Relaxed crystal structures

Al6Ge5 (R-3c), relaxed in r2SCANh:
{"group": "R-3c", "cell": {"a": 11.439, "c": 11.645}, "sites": [["Al", "36f", 0.0759, 0.2387, 0.4088], ["Ge", "12c", 0, 0, 0.1439], ["Ge", "18e", 0.3502, 0, 0.25]]}

Sn2Te5 (C2/m), relaxed in r2SCAN:
{"group": "C2/m", "cell": {"a": 14.732, "b": 4.314, "c": 7.543, "beta": 99.61}, "sites": [["Sn", "4i", 0.2651, 0, 0.7466], ["Te", "2a", 0, 0, 0], ["Te", "4i", 0.622, 0, 0.8709], ["Te", "4i", 0.8774, 0, 0.6163]]}
